Relaxed point defects in MgTa2N4 (Cmcm)

Each is one defect in a periodic cell, named by the atoms that it adds and removes. Nearby atoms may have rearranged, and its site needn't be the most stable one. Unless it was free, the lattice is the bulk crystal's, which may come from another functional.

One interstitial Si atom (Mg14N56SiTa28, charge +2), loosely relaxed in r2SCAN:
99
Lattice="0 -9.8923 0 0 0 10.4172 -10.5587 -4.9461 0" pbc="T T T"
N -3.079 -9.885 0.014
N -1.44 -4.955 0.002
N -8.837 -9.784 0.133
N -6.239 -9.794 0.136
Ta -7.546 -11.587 0.519
Ta -4.488 -11.201 0.843
Ta -0.051 -6.28 0.843
Ta -9.06 -6.208 0.813
Ta -6.025 -6.21 0.807
Ta -3.051 -6.203 0.836
Ta -1.479 -1.27 0.836
N -9.064 -12.585 1.176
N -6.022 -12.576 1.169
Si -7.541 -9.223 1.227
N -7.537 -7.573 1.218
N -4.493 -7.575 1.18
N -1.489 -7.572 1.201
N -3.038 -2.607 1.19
N -0.023 -2.625 1.178
Mg -3 -8.772 2.454
Mg -1.521 -3.824 2.48
N -4.504 -10.34 2.61
N -1.506 -10.301 2.603
N -7.543 -10.113 2.628
Mg -0.005 -8.771 2.612
N -0.027 -5.393 2.609
N -9.048 -5.349 2.583
N -6.035 -5.344 2.579
N -3.022 -5.346 2.602
Mg -4.525 -3.815 2.612
Mg -7.547 -3.839 2.656
Mg -9.222 -8.853 3.172
Mg -5.865 -8.849 3.172
N -9.043 -12.5 3.987
N -6.045 -12.5 3.986
N -1.526 -7.562 4.016
N -7.544 -7.534 4.023
N -4.528 -7.529 4.032
N -3.006 -2.615 4.017
N -0.003 -2.585 4.03
Ta -6.026 -6.192 4.345
Ta -7.542 -11.246 4.375
Ta -4.481 -11.206 4.378
Ta -3.03 -6.26 4.357
Ta -0.045 -6.262 4.372
Ta -9.057 -6.198 4.352
Ta -1.497 -1.309 4.357
N -9.072 -9.859 5.131
N -6.01 -9.855 5.128
N -10.554 -14.827 5.193
N -3.024 -9.908 5.24
N -1.5 -4.96 5.238
N -7.541 -4.942 5.189
N -4.53 -4.937 5.194
Ta -9.071 -13.51 6
Ta -7.538 -8.532 5.963
Ta -6.007 -3.615 5.999
Ta -10.557 -8.626 6.105
Ta -4.523 -8.624 6.111
Ta -1.54 -8.589 6.065
Ta -2.983 -3.644 6.063
N -7.539 -12.197 6.327
N -10.553 -12.234 6.392
N -9.041 -7.283 6.395
N -6.037 -7.283 6.399
N -3.026 -7.292 6.411
N -4.525 -2.339 6.392
N -1.492 -2.349 6.414
Mg -7.536 -6.001 7.564
N -7.537 -9.582 7.666
Mg -4.498 -6.08 7.728
N -9.054 -4.561 7.746
N -6.027 -4.556 7.746
Mg -0.02 -1.14 7.726
Mg -9.074 -11.08 7.797
Mg -6.002 -11.082 7.802
N -1.507 -9.484 7.818
N -3.012 -4.532 7.816
Mg -3.034 -10.995 7.893
N -10.509 -9.48 7.853
N -4.567 -9.479 7.859
Mg -1.491 -6.045 7.905
N -7.542 -12.256 9.125
N -10.545 -12.205 9.222
Ta -7.532 -8.51 9.222
N -9.054 -7.256 9.194
N -3.015 -7.256 9.212
N -6.016 -7.241 9.191
N -4.536 -2.321 9.211
N -1.5 -2.327 9.225
Ta -9.072 -13.714 9.529
Ta -5.999 -3.819 9.53
Ta -1.457 -8.585 9.574
Ta -4.469 -8.51 9.632
Ta -3.058 -3.636 9.573
Ta -0.036 -3.586 9.63
N -0.04 -9.902 10.406
N -7.542 -5 10.385
N -4.48 -4.955 10.404

One interstitial Si atom (Mg14N56SiTa28, charge +4), loosely relaxed in r2SCAN:
99
Lattice="0 -9.8923 0 0 0 10.4172 -10.5587 -4.9461 0" pbc="T T T"
N -9.053 -9.893 0.015
N -1.494 -4.95 0.008
N -7.529 -4.935 0.002
Ta -8.905 -6.249 0.545
Ta -1.63 -1.303 0.545
Ta -10.547 -11.187 0.865
Ta -7.548 -11.224 0.861
Ta -4.569 -11.21 0.859
Ta -5.957 -6.255 0.857
Ta -2.982 -6.283 0.861
N -9.054 -12.517 1.193
N -6.033 -12.513 1.195
N -4.509 -7.57 1.192
N -1.489 -7.576 1.196
N -7.522 -7.542 1.155
N -3.02 -2.599 1.16
N -10.549 -7.519 1.25
Mg -10.555 -13.644 2.604
N -1.368 -10.432 2.604
N -10.553 -10.29 2.603
N -7.514 -10.309 2.602
N -4.5 -10.301 2.602
Mg -2.931 -8.863 2.6
Mg -8.973 -8.809 2.59
Mg -6 -8.781 2.602
Si -10.548 -6.48 2.603
N -9.174 -5.482 2.601
N -6.041 -5.357 2.602
N -3.027 -5.368 2.602
Mg -7.618 -3.919 2.596
Mg -1.579 -3.862 2.599
Mg -4.547 -3.839 2.606
N -9.054 -12.516 4.01
N -6.032 -12.512 4.011
N -4.509 -7.569 4.014
N -1.489 -7.573 4.008
N -10.551 -7.517 3.957
N -7.521 -7.541 4.048
N -3.022 -2.598 4.045
Ta -10.545 -11.187 4.342
Ta -7.549 -11.225 4.345
Ta -4.568 -11.206 4.346
Ta -2.983 -6.282 4.346
Ta -5.956 -6.255 4.351
Ta -8.905 -6.254 4.658
Ta -1.632 -1.304 4.657
N -9.052 -9.894 5.194
N -6.029 -9.898 5.213
N -3.01 -9.885 5.21
N -7.528 -4.937 5.204
N -4.513 -4.946 5.209
N -1.495 -4.95 5.196
N -10.551 -14.826 5.287
Ta -10.542 -8.662 6.04
Ta -7.47 -8.64 6.04
Ta -3.053 -3.698 6.04
Ta -9.061 -13.482 6.085
Ta -4.5 -8.563 6.075
Ta -1.469 -8.534 6.088
Ta -6.029 -3.615 6.071
N -10.544 -12.195 6.422
N -7.525 -12.21 6.399
N -9.057 -7.296 6.402
N -6.022 -7.292 6.412
N -3.008 -7.266 6.399
N -1.48 -2.353 6.395
N -4.511 -2.346 6.41
Mg -9.019 -10.99 7.808
Mg -6.012 -11 7.814
Mg -3.03 -11.028 7.811
N -10.545 -9.479 7.811
N -7.534 -9.484 7.812
N -4.498 -9.489 7.811
N -1.52 -9.477 7.81
Mg -7.51 -6.079 7.808
Mg -4.526 -6.053 7.82
Mg -10.544 -6.044 7.814
Mg -1.508 -6.042 7.812
N -9.017 -4.527 7.811
N -6.04 -4.541 7.81
N -3.005 -4.543 7.811
N -10.546 -12.195 9.202
N -7.526 -12.209 9.222
N -9.058 -7.298 9.22
N -6.022 -7.293 9.21
N -3.009 -7.267 9.224
N -1.481 -2.355 9.227
N -4.512 -2.346 9.215
Ta -9.06 -13.479 9.535
Ta -4.501 -8.568 9.547
Ta -1.472 -8.535 9.533
Ta -6.03 -3.619 9.546
Ta -10.541 -8.664 9.58
Ta -7.47 -8.638 9.583
Ta -3.055 -3.7 9.582
N -10.552 -14.831 10.333
N -6.028 -9.899 10.406
N -3.01 -9.887 10.412
N -4.515 -4.951 10.408

One interstitial Si atom (Mg14N56SiTa28), loosely relaxed in r2SCAN:
99
Lattice="0 -9.8923 0 0 0 10.4172 -10.5587 -4.9461 0" pbc="T T T"
N -6.036 -9.932 0.034
Si -1.495 -8.891 0.013
N -7.521 -4.984 0.045
N -4.488 -4.986 0.015
N -1.495 -4.992 0.021
N -2.964 -9.915 0.126
N -0.031 -0.022 0.136
Ta -10.507 -11.205 0.823
Ta -3.02 -6.248 0.828
Ta -4.517 -11.261 0.877
Ta -7.518 -11.222 0.884
Ta -9.015 -6.327 0.875
Ta -6.014 -6.272 0.884
Ta -1.487 -1.528 0.911
N -9.038 -12.526 1.246
N -6.027 -12.533 1.237
N -1.497 -7.664 1.241
N -7.519 -7.591 1.242
N -4.51 -7.582 1.235
N -3.036 -2.69 1.248
N -10.516 -7.645 1.252
Mg -10.508 -13.748 2.618
N -10.549 -10.343 2.61
N -7.543 -10.334 2.635
N -4.552 -10.316 2.615
N -1.499 -10.345 2.595
Mg -6.063 -8.793 2.589
Mg -3.051 -8.799 2.628
N -9.003 -5.371 2.616
N -6.008 -5.385 2.638
N -3.003 -5.396 2.614
Mg -7.493 -3.85 2.583
Mg -4.511 -3.845 2.729
Mg -9.036 -8.796 2.754
Mg -1.496 -3.908 2.755
N -6.056 -12.544 4.04
N -10.499 -7.618 4.005
N -7.494 -7.604 4.035
N -1.495 -7.56 3.983
N -3.046 -2.671 4.005
N -9.075 -12.518 4.09
N -4.479 -7.579 4.077
Ta -1.499 -1.313 4.334
Ta -7.531 -11.24 4.402
Ta -4.529 -11.15 4.384
Ta -10.526 -11.143 4.364
Ta -6.039 -6.294 4.405
Ta -9.034 -6.198 4.382
Ta -3.053 -6.198 4.377
N -3.072 -9.913 5.112
N -10.48 -4.966 5.117
N -9.056 -9.883 5.192
N -4.483 -4.944 5.2
N -1.491 -4.939 5.169
N -6.062 -9.924 5.256
N -7.486 -4.979 5.253
Ta -1.497 -8.73 5.602
Ta -10.46 -8.453 5.968
Ta -3.069 -3.504 5.972
Ta -9.11 -13.542 6.095
Ta -7.443 -8.629 6.053
Ta -4.44 -8.6 6.093
Ta -6.096 -3.676 6.056
N -1.488 -2.315 6.349
N -7.556 -12.245 6.441
N -5.994 -7.289 6.445
N -8.997 -7.244 6.424
N -4.549 -2.305 6.413
N -2.915 -7.294 6.514
N -0.079 -7.301 6.521
Mg -1.49 -5.619 7.065
N -1.497 -9.632 7.571
Mg -5.993 -11.031 7.826
N -7.512 -9.505 7.834
N -10.511 -9.427 7.767
Mg -7.538 -6.089 7.784
N -6.024 -4.555 7.835
N -3.026 -4.476 7.769
Mg -9.026 -11.019 7.911
N -4.469 -9.498 7.853
Mg -4.508 -6.071 7.871
N -9.073 -4.562 7.851
Mg -0.005 -1.147 7.916
Mg -2.984 -11.024 7.97
Ta -1.497 -7.898 8.244
N -7.52 -12.269 9.268
N -10.435 -12.21 9.29
N -9.042 -7.308 9.277
N -6.033 -7.314 9.269
N -3.122 -7.24 9.27
N -4.507 -2.356 9.264
N -1.493 -2.359 9.269
Ta -10.534 -8.656 9.537
Ta -3.018 -3.705 9.538
Ta -9.065 -13.573 9.62
Ta -7.497 -8.62 9.587
Ta -4.48 -8.599 9.624
Ta -6.051 -3.678 9.59
N -9.057 -9.957 10.406

One interstitial Si atom (Mg14N56SiTa28, charge +1, atomic moments summing to 0.7 μB), loosely relaxed in r2SCAN:
99
Lattice="0 -9.8923 0 0 0 10.4172 -10.5587 -4.9461 0" pbc="T T T"
N -6.024 -9.936 0.028
N -7.53 -4.986 0.041
N -1.495 -4.997 0.02
N -2.935 -9.922 0.114
N -0.06 -9.917 0.128
Si -1.498 -8.895 0.081
Ta -10.509 -11.188 0.829
Ta -3.029 -6.241 0.841
Ta -4.524 -11.265 0.872
Ta -7.525 -11.215 0.888
Ta -9.01 -6.321 0.871
Ta -6.007 -6.27 0.887
Ta -1.487 -1.55 0.917
N -9.042 -12.522 1.233
N -6.03 -12.532 1.229
N -10.504 -7.647 1.245
N -7.516 -7.587 1.228
N -4.508 -7.58 1.238
N -3.045 -2.696 1.246
N -1.498 -7.656 1.268
Mg -10.503 -13.742 2.635
N -10.551 -10.341 2.614
N -7.544 -10.335 2.632
N -4.547 -10.317 2.61
N -1.499 -10.345 2.591
Mg -6.06 -8.795 2.595
N -9.006 -5.369 2.61
N -6.007 -5.385 2.635
N -3.004 -5.393 2.621
Mg -7.493 -3.852 2.578
Mg -9.035 -8.791 2.744
Mg -3.055 -8.795 2.652
Mg -4.512 -3.841 2.723
Mg -1.496 -3.907 2.772
N -6.06 -12.545 4.038
N -10.498 -7.618 4.003
N -7.488 -7.607 4.03
N -1.497 -7.551 3.985
N -3.048 -2.671 4.007
N -9.08 -12.512 4.097
N -4.475 -7.576 4.089
Ta -1.499 -1.314 4.322
Ta -7.528 -11.24 4.403
Ta -4.537 -11.154 4.376
Ta -10.521 -11.13 4.373
Ta -6.041 -6.288 4.407
Ta -9.025 -6.201 4.375
Ta -3.06 -6.184 4.387
N -3.069 -9.916 5.114
N -10.485 -4.972 5.116
N -9.05 -9.884 5.2
N -4.49 -4.942 5.208
N -1.492 -4.93 5.163
N -6.054 -9.917 5.26
N -7.494 -4.972 5.256
Ta -1.495 -8.72 5.581
Ta -10.458 -8.447 5.971
Ta -3.072 -3.498 5.975
Ta -9.104 -13.549 6.093
Ta -7.441 -8.619 6.052
Ta -4.443 -8.598 6.09
Ta -6.095 -3.668 6.059
N -1.489 -2.309 6.35
N -7.561 -12.239 6.437
N -5.99 -7.284 6.443
N -8.993 -7.239 6.418
N -4.554 -2.3 6.412
N -2.894 -7.289 6.53
N -0.101 -7.296 6.529
Mg -1.49 -5.578 7.072
N -1.495 -9.648 7.613
Mg -5.993 -11.025 7.804
N -7.51 -9.502 7.83
N -4.464 -9.501 7.848
N -10.501 -9.425 7.768
Mg -7.543 -6.083 7.776
Mg -4.514 -6.061 7.847
N -9.08 -4.561 7.847
N -6.031 -4.555 7.832
N -3.036 -4.477 7.77
Mg -9.025 -11.01 7.86
Mg -10.556 -6.105 7.925
Mg -2.987 -11.04 7.968
Ta -1.495 -7.876 8.187
N -10.5 -12.26 9.318
N -7.538 -12.279 9.257
N -9.036 -7.313 9.271
N -6.009 -7.326 9.258
N -3.053 -7.304 9.312
N -4.511 -2.365 9.265
N -1.494 -2.371 9.271
Ta -10.536 -8.659 9.539
Ta -3.009 -3.715 9.542
Ta -9.044 -13.576 9.62
Ta -7.5 -8.622 9.581
Ta -4.502 -8.618 9.622
Ta -6.044 -3.678 9.585
N -9.052 -9.954 10.404
N -4.493 -4.997 10.416
